Relaxed structures from a DFT study of an adlayer of SiH3 on Si-terminated TiSi(210) (axes b < c < a)

They can include metastable forms and reference structures, such as a clean host or a free molecule. Learned potentials proposed many of the starting structures, and made any amorphous part.

A slab (H18Si38Ti32), relaxed in rev-vdW-DF2 with the first 36 atoms held:
88
Lattice="10.9641 0 0 -4.5495 8.8918 0 0 0 25" pbc="T T F"
Si -0.157 1.901 6
Si 4.657 3.206 6
Si -2.432 6.347 6
Si 2.382 7.652 6
Ti 2.087 3.151 6.142
Ti 6.984 4.295 6.142
Ti -0.188 7.597 6.142
Ti 4.709 8.741 6.142
Ti 1.447 0.019 6.636
Ti 6.344 1.162 6.636
Ti -0.828 4.465 6.636
Ti 4.069 5.608 6.636
Si 3.774 1.107 6.778
Si 8.588 2.413 6.778
Si 1.499 5.553 6.778
Si 6.313 6.859 6.778
Si 8.401 0.67 8.426
Si 2.251 1.975 8.426
Si 6.126 5.116 8.426
Si -0.024 6.421 8.426
Ti -0.319 1.92 8.568
Ti 4.578 3.064 8.568
Ti -2.594 6.366 8.568
Ti 2.303 7.51 8.568
Ti 7.73 3.234 9.062
Ti 1.663 4.377 9.062
Ti 5.455 7.68 9.062
Ti -0.612 8.823 9.062
Si 6.182 1.181 9.204
Si -0.907 4.322 9.204
Si 3.907 5.627 9.204
Si -3.182 8.768 9.204
Si -0.155 0.744 10.852
Si 3.72 3.885 10.852
Si -2.43 5.19 10.852
Si 1.445 8.331 10.852
Ti 8.232 0.705 11.015
Ti 2.164 1.815 11.04
Ti 5.958 5.151 11.016
Ti -0.111 6.262 11.04
Ti 5.321 1.992 11.464
Ti -0.737 3.148 11.476
Ti 3.046 6.438 11.464
Ti -3.012 7.594 11.475
Si 7.625 3.136 11.607
Si 1.521 4.344 11.644
Si 5.35 7.582 11.606
Si -0.753 8.79 11.644
Ti 3.601 3.902 13.446
Si 6.191 3.946 13.396
Ti 1.325 8.349 13.446
Si 3.915 8.393 13.397
Ti -0.229 0.624 13.474
Si 1.333 2.705 13.481
Ti -2.503 5.07 13.474
Si -0.942 7.152 13.48
Ti 7.891 1.905 13.786
Ti 5.616 6.351 13.784
Ti 2.987 0.803 13.869
Ti 0.711 5.25 13.87
Si 5.267 1.934 14.049
Si 2.991 6.38 14.05
Si -0.914 3.169 14.066
Si -3.189 7.614 14.065
H 3.779 3.826 15.381
H 1.504 8.272 15.382
H 7.865 1.468 15.603
H 5.589 5.916 15.6
H 2.742 0.892 15.692
H 0.465 5.339 15.693
Si 4.777 0.193 15.846
Si 1.043 0.796 15.796
Si 9.338 0.813 15.789
Si 2.504 4.64 15.846
Si -1.232 5.242 15.798
Si 7.062 5.261 15.788
H 6.62 3.96 16.407
H 4.346 8.404 16.406
H 0.971 2.084 16.558
H -1.305 6.528 16.562
H 5.363 1.242 16.747
H 3.091 5.688 16.746
H 1.832 3.669 16.76
H -0.443 8.113 16.76
H -1.202 4.169 16.854
H -3.476 8.616 16.853
H 9.703 1.69 16.954
H 7.426 6.14 16.953

A slab (H21Si39Ti32), relaxed in rev-vdW-DF2 with the first 36 atoms held:
92
Lattice="10.9641 0 0 -4.5495 8.8918 0 0 0 25" pbc="T T F"
Si -0.157 1.901 6
Si 4.657 3.206 6
Si -2.432 6.347 6
Si 2.382 7.652 6
Ti 2.087 3.151 6.142
Ti 6.984 4.295 6.142
Ti -0.188 7.597 6.142
Ti 4.709 8.741 6.142
Ti 1.447 0.019 6.636
Ti 6.344 1.162 6.636
Ti -0.828 4.465 6.636
Ti 4.069 5.608 6.636
Si 3.774 1.107 6.778
Si 8.588 2.413 6.778
Si 1.499 5.553 6.778
Si 6.313 6.859 6.778
Si 8.401 0.67 8.426
Si 2.251 1.975 8.426
Si 6.126 5.116 8.426
Si -0.024 6.421 8.426
Ti -0.319 1.92 8.568
Ti 4.578 3.064 8.568
Ti -2.594 6.366 8.568
Ti 2.303 7.51 8.568
Ti 7.73 3.234 9.062
Ti 1.663 4.377 9.062
Ti 5.455 7.68 9.062
Ti -0.612 8.823 9.062
Si 6.182 1.181 9.204
Si -0.907 4.322 9.204
Si 3.907 5.627 9.204
Si -3.182 8.768 9.204
Si -0.155 0.744 10.852
Si 3.72 3.885 10.852
Si -2.43 5.19 10.852
Si 1.445 8.331 10.852
Ti 8.232 0.687 11.033
Ti 2.162 1.813 11.025
Ti 5.959 5.143 11.025
Ti -0.106 6.261 11.03
Ti -0.736 3.14 11.432
Ti 5.308 2.007 11.536
Ti 3.038 6.421 11.545
Ti -3.009 7.593 11.46
Si 7.637 3.125 11.608
Si 1.519 4.34 11.614
Si 5.348 7.568 11.615
Si -0.757 8.799 11.632
Si 1.337 2.717 13.444
Ti 3.599 3.906 13.385
Si 6.226 3.933 13.407
Si -0.945 7.147 13.436
Si 3.897 8.329 13.427
Ti 1.3 8.355 13.41
Ti -0.234 0.614 13.464
Ti -2.44 5.07 13.507
Ti 2.964 0.791 13.847
Ti 7.908 1.867 13.776
Ti 0.639 5.235 13.78
Ti 5.668 6.332 13.784
Si -0.912 3.132 13.977
Si -3.174 7.628 14.03
Si 5.339 1.886 14.167
Si 2.994 6.297 14.333
H 3.294 4.115 15.235
H 1.425 8.153 15.262
H 7.932 1.556 15.624
H 5.771 5.944 15.624
H 2.811 0.64 15.654
Si 1.045 0.932 15.749
H 0.496 5.234 15.663
Si 0.009 8.693 15.738
Si 9.387 0.84 15.766
Si 7.317 5.584 15.838
Si 4.226 3.056 15.922
Si -1.065 4.915 15.876
H 1.091 2.29 16.394
H 4.421 8.431 16.382
H -0.566 7.531 16.468
H -1.008 3.628 16.641
H 5.229 3.804 16.721
Si 3.035 6.377 16.747
H 5.075 0.707 16.827
H 7.104 4.414 16.765
H -3.324 6.72 16.759
H 3.295 2.417 16.883
H -3.502 8.855 16.9
H 9.772 1.656 16.971
H -1.212 5.903 17.001
H 2.362 5.096 17.146
H 2.236 7.508 17.307
H 4.384 6.364 17.385

A slab (H21Si39Ti32), relaxed in rev-vdW-DF2 with the first 36 atoms held:
92
Lattice="10.9641 0 0 -4.5495 8.8918 0 0 0 25" pbc="T T F"
Si -0.157 1.901 6
Si 4.657 3.206 6
Si -2.432 6.347 6
Si 2.382 7.652 6
Ti 2.087 3.151 6.142
Ti 6.984 4.295 6.142
Ti -0.188 7.597 6.142
Ti 4.709 8.741 6.142
Ti 1.447 0.019 6.636
Ti 6.344 1.162 6.636
Ti -0.828 4.465 6.636
Ti 4.069 5.608 6.636
Si 3.774 1.107 6.778
Si 8.588 2.413 6.778
Si 1.499 5.553 6.778
Si 6.313 6.859 6.778
Si 8.401 0.67 8.426
Si 2.251 1.975 8.426
Si 6.126 5.116 8.426
Si -0.024 6.421 8.426
Ti -0.319 1.92 8.568
Ti 4.578 3.064 8.568
Ti -2.594 6.366 8.568
Ti 2.303 7.51 8.568
Ti 7.73 3.234 9.062
Ti 1.663 4.377 9.062
Ti 5.455 7.68 9.062
Ti -0.612 8.823 9.062
Si 6.182 1.181 9.204
Si -0.907 4.322 9.204
Si 3.907 5.627 9.204
Si -3.182 8.768 9.204
Si -0.155 0.744 10.852
Si 3.72 3.885 10.852
Si -2.43 5.19 10.852
Si 1.445 8.331 10.852
Ti 2.154 1.821 11.021
Ti 5.96 5.14 11.031
Ti -0.112 6.267 11.027
Ti 8.229 0.682 11.063
Ti 5.322 2.006 11.52
Ti -0.746 3.141 11.467
Ti -3.015 7.594 11.45
Si 7.642 3.126 11.635
Si 1.511 4.349 11.597
Ti 3.042 6.432 11.562
Si 5.354 7.566 11.628
Si -0.755 8.795 11.583
Si 1.315 2.762 13.447
Ti 3.577 3.923 13.375
Si 6.221 3.93 13.425
Si -0.939 7.218 13.441
Ti 1.322 8.389 13.409
Ti -0.177 0.648 13.471
Ti -2.453 5.122 13.495
Si 3.94 8.318 13.482
Ti 2.902 0.834 13.699
Ti 0.634 5.269 13.74
Ti 7.875 1.856 13.849
Ti 5.662 6.335 13.815
Si -0.932 3.21 14.042
Si -3.182 7.645 14.022
Si 5.227 1.893 14.097
Si 2.992 6.284 14.368
H 3.155 3.96 15.216
H 1.005 8.154 15.249
H 2.851 0.713 15.529
H 0.552 5.368 15.597
H 7.935 1.681 15.708
H 5.765 5.971 15.669
Si 6.554 0.415 15.763
Si 1.257 0.939 15.764
Si 9.696 1.205 15.798
Si -1.035 5.529 15.802
Si 7.296 5.497 15.829
Si 4.224 3.052 15.905
H 1.349 2.305 16.395
H -1 6.909 16.402
H 2.991 8.47 16.506
H 7.098 4.234 16.612
H 9.377 0.029 16.67
H 5.174 3.905 16.653
H -0.995 2.313 16.777
Si 2.849 6.238 16.788
H 5.744 1.037 16.865
H 3.49 2.246 16.909
H -3.305 6.517 16.873
H -3.348 8.853 16.907
H -1.136 4.576 16.961
H 2.735 4.771 17.106
H 1.596 6.849 17.33
H 4.049 6.734 17.529

A slab (H21Si39Ti32), relaxed in rev-vdW-DF2 with the first 36 atoms held:
92
Lattice="10.9641 0 0 -4.5495 8.8918 0 0 0 25" pbc="T T F"
Si -0.157 1.901 6
Si 4.657 3.206 6
Si -2.432 6.347 6
Si 2.382 7.652 6
Ti 2.087 3.151 6.142
Ti 6.984 4.295 6.142
Ti -0.188 7.597 6.142
Ti 4.709 8.741 6.142
Ti 1.447 0.019 6.636
Ti 6.344 1.162 6.636
Ti -0.828 4.465 6.636
Ti 4.069 5.608 6.636
Si 3.774 1.107 6.778
Si 8.588 2.413 6.778
Si 1.499 5.553 6.778
Si 6.313 6.859 6.778
Si 8.401 0.67 8.426
Si 2.251 1.975 8.426
Si 6.126 5.116 8.426
Si -0.024 6.421 8.426
Ti -0.319 1.92 8.568
Ti 4.578 3.064 8.568
Ti -2.594 6.366 8.568
Ti 2.303 7.51 8.568
Ti 7.73 3.234 9.062
Ti 1.663 4.377 9.062
Ti 5.455 7.68 9.062
Ti -0.612 8.823 9.062
Si 6.182 1.181 9.204
Si -0.907 4.322 9.204
Si 3.907 5.627 9.204
Si -3.182 8.768 9.204
Si -0.155 0.744 10.852
Si 3.72 3.885 10.852
Si -2.43 5.19 10.852
Si 1.445 8.331 10.852
Ti 8.234 0.688 11.036
Ti 2.162 1.809 11.026
Ti 5.956 5.151 11.026
Ti -0.109 6.26 11.034
Ti -0.747 3.146 11.453
Ti -3.018 7.592 11.461
Ti 5.309 1.982 11.556
Si 7.622 3.131 11.599
Si 1.519 4.337 11.601
Ti 3.043 6.42 11.551
Si 5.345 7.575 11.627
Si -0.761 8.785 11.602
Si 1.302 2.726 13.421
Ti 3.583 3.864 13.404
Si 6.224 3.939 13.413
Si -0.964 7.187 13.441
Ti 1.293 8.35 13.418
Ti -0.235 0.632 13.478
Ti -2.457 5.094 13.478
Si 3.899 8.336 13.453
Ti 7.917 1.894 13.744
Ti 0.659 5.263 13.746
Ti 2.892 0.8 13.762
Ti 5.666 6.328 13.793
Si -0.917 3.19 14.032
Si -3.194 7.64 14.049
Si 5.294 1.879 14.195
Si 3.024 6.273 14.347
H 3.078 4.005 15.209
H 1.308 7.812 15.231
H 2.646 0.914 15.57
H 7.928 1.657 15.589
H 0.574 5.303 15.603
H 5.771 5.942 15.628
Si 1.057 0.966 15.777
Si 9.375 0.957 15.77
Si -1.038 5.34 15.793
Si 7.293 5.468 15.811
Si 5.304 0.223 15.932
Si 4.175 3.106 15.926
H 1.052 2.336 16.404
H -1.027 6.67 16.494
H 4.366 8.596 16.463
H 7.054 4.204 16.584
H 5.084 3.979 16.703
H -0.419 8.66 16.724
Si 3.081 6.317 16.76
H 6.32 0.739 16.896
H 9.783 1.855 16.909
H 3.394 2.332 16.928
H -1.107 4.309 16.885
H 7.632 6.489 16.863
H -3.498 8.88 16.922
H 2.569 4.96 17.154
H 2.116 7.307 17.335
H 4.402 6.5 17.427

A slab (H21Si39Ti32), relaxed in rev-vdW-DF2 with the first 36 atoms held:
92
Lattice="10.9641 0 0 -4.5495 8.8918 0 0 0 25" pbc="T T F"
Si -0.157 1.901 6
Si 4.657 3.206 6
Si -2.432 6.347 6
Si 2.382 7.652 6
Ti 2.087 3.151 6.142
Ti 6.984 4.295 6.142
Ti -0.188 7.597 6.142
Ti 4.709 8.741 6.142
Ti 1.447 0.019 6.636
Ti 6.344 1.162 6.636
Ti -0.828 4.465 6.636
Ti 4.069 5.608 6.636
Si 3.774 1.107 6.778
Si 8.588 2.413 6.778
Si 1.499 5.553 6.778
Si 6.313 6.859 6.778
Si 8.401 0.67 8.426
Si 2.251 1.975 8.426
Si 6.126 5.116 8.426
Si -0.024 6.421 8.426
Ti -0.319 1.92 8.568
Ti 4.578 3.064 8.568
Ti -2.594 6.366 8.568
Ti 2.303 7.51 8.568
Ti 7.73 3.234 9.062
Ti 1.663 4.377 9.062
Ti 5.455 7.68 9.062
Ti -0.612 8.823 9.062
Si 6.182 1.181 9.204
Si -0.907 4.322 9.204
Si 3.907 5.627 9.204
Si -3.182 8.768 9.204
Si -0.155 0.744 10.852
Si 3.72 3.885 10.852
Si -2.43 5.19 10.852
Si 1.445 8.331 10.852
Ti 8.223 0.707 11.015
Ti 2.17 1.816 11.038
Ti 5.96 5.123 11.038
Ti -0.095 6.265 11.03
Ti 5.309 1.986 11.548
Ti -0.755 3.147 11.479
Ti 3.04 6.419 11.503
Ti -3.029 7.59 11.464
Si 1.511 4.343 11.605
Si 5.345 7.583 11.585
Si -0.757 8.789 11.61
Si 7.627 3.109 11.679
Si 3.913 8.41 13.348
Si 1.394 2.738 13.437
Ti 3.598 3.939 13.379
Ti -2.549 5.085 13.429
Si -0.986 7.142 13.394
Ti 1.285 8.299 13.436
Ti -0.186 0.634 13.477
Si 6.153 3.898 13.451
Ti 5.647 6.354 13.709
Ti 2.919 0.791 13.783
Ti 0.706 5.321 13.806
Ti 7.95 1.936 14.002
Si -0.804 3.214 14.019
Si -3.17 7.628 14.046
Si 3.026 6.37 14.093
Si 5.267 1.822 14.386
H 3.733 3.636 15.266
H 1.169 8.562 15.254
H 7.924 0.822 15.518
H 5.599 6.344 15.546
H 2.76 1.048 15.636
H 0.274 5.544 15.596
H 7.707 2.724 15.726
Si 8.742 3.895 15.695
Si 9.491 0.506 15.796
Si 1.157 0.944 15.798
Si 7.048 5.658 15.78
Si 0.588 7.132 15.764
Si 3.029 4.854 15.915
H -0.724 7.527 16.369
H 4.619 8.073 16.421
H 0.98 2.273 16.481
H 6.466 4.509 16.604
H 1.87 4.289 16.66
Si 5.235 1.893 16.796
H -3.356 6.568 16.83
H 3.981 5.426 16.91
H 1.56 6.985 16.906
H -3.409 8.826 16.911
H 9.695 1.422 16.979
H -1.615 3.888 17.061
H 4.761 0.545 17.236
H 4.255 2.889 17.334
H 6.547 2.132 17.472

A slab (H24Si40Ti32), relaxed in rev-vdW-DF2 with the first 36 atoms held:
96
Lattice="10.9641 0 0 -4.5495 8.8918 0 0 0 25" pbc="T T F"
Si -0.157 1.901 6
Si 4.657 3.206 6
Si -2.432 6.347 6
Si 2.382 7.652 6
Ti 2.087 3.151 6.142
Ti 6.984 4.295 6.142
Ti -0.188 7.597 6.142
Ti 4.709 8.741 6.142
Ti 1.447 0.019 6.636
Ti 6.344 1.162 6.636
Ti -0.828 4.465 6.636
Ti 4.069 5.608 6.636
Si 3.774 1.107 6.778
Si 8.588 2.413 6.778
Si 1.499 5.553 6.778
Si 6.313 6.859 6.778
Si 8.401 0.67 8.426
Si 2.251 1.975 8.426
Si 6.126 5.116 8.426
Si -0.024 6.421 8.426
Ti -0.319 1.92 8.568
Ti 4.578 3.064 8.568
Ti -2.594 6.366 8.568
Ti 2.303 7.51 8.568
Ti 7.73 3.234 9.062
Ti 1.663 4.377 9.062
Ti 5.455 7.68 9.062
Ti -0.612 8.823 9.062
Si 6.182 1.181 9.204
Si -0.907 4.322 9.204
Si 3.907 5.627 9.204
Si -3.182 8.768 9.204
Si -0.155 0.744 10.852
Si 3.72 3.885 10.852
Si -2.43 5.19 10.852
Si 1.445 8.331 10.852
Ti 8.231 0.691 11.036
Ti 2.175 1.807 11.019
Ti 5.955 5.149 11.019
Ti -0.101 6.263 11.017
Ti -0.742 3.153 11.507
Ti 3.032 6.429 11.532
Ti -3.029 7.578 11.521
Ti 5.298 2.001 11.565
Si 7.623 3.123 11.61
Si 1.523 4.351 11.599
Si 5.337 7.572 11.619
Si -0.758 8.772 11.629
Ti -0.228 0.623 13.435
Si 1.37 2.686 13.367
Ti 3.574 3.908 13.384
Si 6.149 3.975 13.364
Ti -2.494 5.035 13.361
Si -0.932 7.09 13.434
Ti 1.287 8.357 13.421
Si 3.878 8.351 13.407
Ti 2.975 0.762 13.802
Ti 7.922 1.923 13.804
Ti 0.662 5.206 13.787
Ti 5.631 6.362 13.799
Si -0.828 3.147 14.111
Si 5.331 1.907 14.233
Si -3.146 7.597 14.151
Si 2.989 6.309 14.322
H 3.097 4.012 15.205
H 8.313 5.137 15.222
H 1.39 8.096 15.264
H 2.893 0.724 15.607
H 7.968 1.638 15.616
Si 7.901 3.656 15.6
H 0.941 5.37 15.622
Si 9.417 0.704 15.688
Si 1.131 1.006 15.652
H 5.841 5.809 15.671
Si -0.023 8.659 15.729
Si 4.185 3.137 15.926
Si -0.318 4.556 16.2
Si 6.851 6.873 16.215
H 1.143 2.339 16.32
H 4.192 8.389 16.274
H -0.656 7.502 16.427
H 9.114 3.585 16.605
H 6.843 3.864 16.623
H 4.993 4.103 16.717
Si 3.04 6.389 16.745
H 1.265 0.082 16.85
H 5.039 0.639 16.845
H -1.059 5.691 16.806
H 9.773 1.474 16.944
H 3.369 2.392 16.919
H 2.536 5.03 17.141
H 7.809 6.103 17.058
H 6.019 7.676 17.142
H 0.363 3.823 17.302
H 2.059 7.382 17.284
H 4.326 6.539 17.486

A slab (H24Si40Ti32), relaxed in rev-vdW-DF2 with the first 36 atoms held:
96
Lattice="10.9641 0 0 -4.5495 8.8918 0 0 0 25" pbc="T T F"
Si -0.157 1.901 6
Si 4.657 3.206 6
Si -2.432 6.347 6
Si 2.382 7.652 6
Ti 2.087 3.151 6.142
Ti 6.984 4.295 6.142
Ti -0.188 7.597 6.142
Ti 4.709 8.741 6.142
Ti 1.447 0.019 6.636
Ti 6.344 1.162 6.636
Ti -0.828 4.465 6.636
Ti 4.069 5.608 6.636
Si 3.774 1.107 6.778
Si 8.588 2.413 6.778
Si 1.499 5.553 6.778
Si 6.313 6.859 6.778
Si 8.401 0.67 8.426
Si 2.251 1.975 8.426
Si 6.126 5.116 8.426
Si -0.024 6.421 8.426
Ti -0.319 1.92 8.568
Ti 4.578 3.064 8.568
Ti -2.594 6.366 8.568
Ti 2.303 7.51 8.568
Ti 7.73 3.234 9.062
Ti 1.663 4.377 9.062
Ti 5.455 7.68 9.062
Ti -0.612 8.823 9.062
Si 6.182 1.181 9.204
Si -0.907 4.322 9.204
Si 3.907 5.627 9.204
Si -3.182 8.768 9.204
Si -0.155 0.744 10.852
Si 3.72 3.885 10.852
Si -2.43 5.19 10.852
Si 1.445 8.331 10.852
Ti 8.229 0.687 11.034
Ti 2.173 1.83 11.033
Ti 5.959 5.123 11.033
Ti -0.108 6.269 11.03
Ti 5.31 1.976 11.547
Ti -0.752 3.159 11.456
Ti 3.037 6.428 11.54
Ti -3.02 7.591 11.463
Si 7.617 3.116 11.615
Si 5.339 7.566 11.581
Si -0.751 8.796 11.607
Si 1.509 4.404 11.669
Si 1.256 2.664 13.286
Ti -0.219 0.583 13.42
Ti 3.561 3.862 13.405
Si 6.172 3.851 13.435
Si -0.946 7.124 13.367
Ti 1.314 8.332 13.404
Si 3.899 8.295 13.406
Ti -2.52 5.042 13.482
Ti 5.687 6.297 13.672
Ti 2.936 0.826 13.771
Ti 7.917 1.827 13.763
Si -0.931 3.115 14.034
Si -3.145 7.595 14.036
Ti 0.668 5.167 14.104
Si 5.284 1.827 14.39
Si 3.101 6.291 14.479
H 3.723 4.102 15.202
H 1.374 8.613 15.243
H 5.604 6.11 15.461
Si 1.101 0.717 15.617
H 2.752 0.91 15.605
H 7.999 1.382 15.572
Si 2.348 3.249 15.567
Si 9.473 0.783 15.702
H 0.095 5.686 15.718
Si 0.5 7.359 15.715
H 1.335 4.45 15.761
Si 7.056 5.488 15.757
Si -1.475 4.785 15.935
H 1.002 2.265 16.095
H -0.848 7.818 16.161
H 4.618 8.348 16.319
H 6.587 4.272 16.505
H -1.405 3.529 16.747
Si 5.533 2.005 16.796
H 7.359 6.492 16.831
H 9.85 1.608 16.904
Si 3.419 6.414 16.945
H 1.118 0.062 16.968
H 2.836 3.023 16.955
H -1.402 5.812 17.044
H 1.206 7.14 17.01
H 4.826 0.768 17.273
H 6.931 1.936 17.31
H 4.822 6.033 17.293
H 4.864 3.171 17.437
H 2.559 5.311 17.487
H 3.101 7.642 17.726

A slab (H24Si40Ti32), relaxed in rev-vdW-DF2 with the first 36 atoms held:
96
Lattice="10.9641 0 0 -4.5495 8.8918 0 0 0 25" pbc="T T F"
Si -0.157 1.901 6
Si 4.657 3.206 6
Si -2.432 6.347 6
Si 2.382 7.652 6
Ti 2.087 3.151 6.142
Ti 6.984 4.295 6.142
Ti -0.188 7.597 6.142
Ti 4.709 8.741 6.142
Ti 1.447 0.019 6.636
Ti 6.344 1.162 6.636
Ti -0.828 4.465 6.636
Ti 4.069 5.608 6.636
Si 3.774 1.107 6.778
Si 8.588 2.413 6.778
Si 1.499 5.553 6.778
Si 6.313 6.859 6.778
Si 8.401 0.67 8.426
Si 2.251 1.975 8.426
Si 6.126 5.116 8.426
Si -0.024 6.421 8.426
Ti -0.319 1.92 8.568
Ti 4.578 3.064 8.568
Ti -2.594 6.366 8.568
Ti 2.303 7.51 8.568
Ti 7.73 3.234 9.062
Ti 1.663 4.377 9.062
Ti 5.455 7.68 9.062
Ti -0.612 8.823 9.062
Si 6.182 1.181 9.204
Si -0.907 4.322 9.204
Si 3.907 5.627 9.204
Si -3.182 8.768 9.204
Si -0.155 0.744 10.852
Si 3.72 3.885 10.852
Si -2.43 5.19 10.852
Si 1.445 8.331 10.852
Ti 8.225 0.685 11.028
Ti 2.182 1.807 11.014
Ti 5.957 5.152 11.017
Ti -0.098 6.259 11.011
Ti -0.731 3.154 11.513
Ti -3.031 7.579 11.493
Ti 5.302 2.007 11.56
Si 7.631 3.12 11.616
Si 1.528 4.358 11.602
Ti 3.038 6.439 11.557
Si 5.323 7.579 11.628
Si -0.757 8.774 11.623
Ti -0.189 0.636 13.393
Si 1.391 2.693 13.364
Ti 3.594 3.925 13.374
Si 6.165 3.984 13.39
Ti -2.459 5.013 13.392
Si -0.925 7.086 13.418
Ti 1.288 8.357 13.408
Si 3.909 8.393 13.515
Ti 2.982 0.765 13.8
Ti 7.895 1.944 13.799
Ti 0.652 5.191 13.799
Ti 5.644 6.385 13.814
Si -0.809 3.076 14.146
Si -3.138 7.575 14.077
Si 5.331 1.898 14.218
Si 2.984 6.324 14.346
H 3.147 4.039 15.185
H -2.63 5.154 15.243
H 1.352 8.077 15.262
H 2.75 0.684 15.603
Si 1.029 0.978 15.594
Si 7.927 3.648 15.633
H 0.888 5.423 15.618
H 5.795 5.869 15.631
Si -0.066 8.63 15.719
Si 4.182 3.116 15.919
Si -0.334 4.55 16.223
Si 6.64 7.131 16.185
Si 8.208 1.103 16.385
H -0.713 7.464 16.386
H 3.41 8.511 16.357
H 1.109 2.112 16.569
H -1.787 3.589 16.631
H 5.05 4.016 16.723
H 6.918 4 16.668
H -3.424 8.715 16.663
Si 2.909 6.305 16.778
H 4.972 0.598 16.851
H 3.314 2.386 16.875
H -1.048 5.674 16.887
H 9.575 1.242 16.996
H 5.585 7.833 16.952
H 2.628 4.859 17.077
H 7.553 6.384 17.106
H 0.425 3.8 17.262
H 1.73 7.06 17.306
H 7.271 1.574 17.471
H 4.114 6.623 17.596

A slab (H27Si41Ti32), relaxed in rev-vdW-DF2 with the first 36 atoms held:
100
Lattice="10.9641 0 0 -4.5495 8.8918 0 0 0 25" pbc="T T F"
Si -0.157 1.901 6
Si 4.657 3.206 6
Si -2.432 6.347 6
Si 2.382 7.652 6
Ti 2.087 3.151 6.142
Ti 6.984 4.295 6.142
Ti -0.188 7.597 6.142
Ti 4.709 8.741 6.142
Ti 1.447 0.019 6.636
Ti 6.344 1.162 6.636
Ti -0.828 4.465 6.636
Ti 4.069 5.608 6.636
Si 3.774 1.107 6.778
Si 8.588 2.413 6.778
Si 1.499 5.553 6.778
Si 6.313 6.859 6.778
Si 8.401 0.67 8.426
Si 2.251 1.975 8.426
Si 6.126 5.116 8.426
Si -0.024 6.421 8.426
Ti -0.319 1.92 8.568
Ti 4.578 3.064 8.568
Ti -2.594 6.366 8.568
Ti 2.303 7.51 8.568
Ti 7.73 3.234 9.062
Ti 1.663 4.377 9.062
Ti 5.455 7.68 9.062
Ti -0.612 8.823 9.062
Si 6.182 1.181 9.204
Si -0.907 4.322 9.204
Si 3.907 5.627 9.204
Si -3.182 8.768 9.204
Si -0.155 0.744 10.852
Si 3.72 3.885 10.852
Si -2.43 5.19 10.852
Si 1.445 8.331 10.852
Ti 8.224 0.675 11.045
Ti 2.166 1.822 11.011
Ti 5.965 5.125 11.028
Ti -0.099 6.269 10.998
Ti -0.744 3.151 11.531
Ti 3.041 6.448 11.548
Ti -3.022 7.583 11.505
Ti 5.306 2.009 11.579
Si 1.518 4.374 11.602
Si 5.361 7.549 11.601
Si -0.753 8.787 11.6
Si 7.636 3.1 11.675
Ti -0.193 0.643 13.371
Si 1.366 2.718 13.356
Ti 3.569 3.934 13.375
Si 6.154 4 13.412
Ti -2.49 5.061 13.357
Si -0.95 7.103 13.364
Si 3.942 8.347 13.388
Ti 1.281 8.379 13.465
Ti 2.939 0.768 13.733
Ti 0.656 5.219 13.803
Ti 5.647 6.399 13.829
Ti 7.872 1.929 14.011
Si -0.838 3.161 14.137
Si -3.146 7.613 14.115
Si 5.248 1.942 14.227
Si 3.006 6.322 14.344
H 7.267 0.232 14.508
H 3.08 3.97 15.193
H -2.468 5.27 15.185
H 1.168 7.885 15.249
H 2.918 0.787 15.531
Si 1.154 1.03 15.612
Si 7.963 3.839 15.643
H 1.096 5.216 15.607
Si 9.618 0.834 15.663
H 5.846 5.91 15.719
Si -0.209 8.579 15.675
Si 4.22 3.2 15.943
H 1.266 2.345 16.301
Si -0.22 4.525 16.255
Si 6.882 6.962 16.253
H -0.94 7.431 16.27
H 4.566 8.473 16.302
H 5.013 4.244 16.634
H -1.772 3.774 16.652
H 6.95 4.268 16.651
H 1.319 0.054 16.778
Si 7.226 1.644 16.841
Si 2.944 6.355 16.761
H 4.777 0.472 16.865
H 10.052 1.645 16.863
H -0.795 5.747 16.88
H 3.442 2.446 16.962
H -2.977 6.258 16.96
H 7.056 0.182 17.057
H 2.749 4.922 17.16
H 1.718 7.066 17.24
H 5.927 2.257 17.273
H 0.449 3.753 17.337
H 6.087 7.616 17.322
H 4.117 6.844 17.544
H 8.163 2.118 17.916
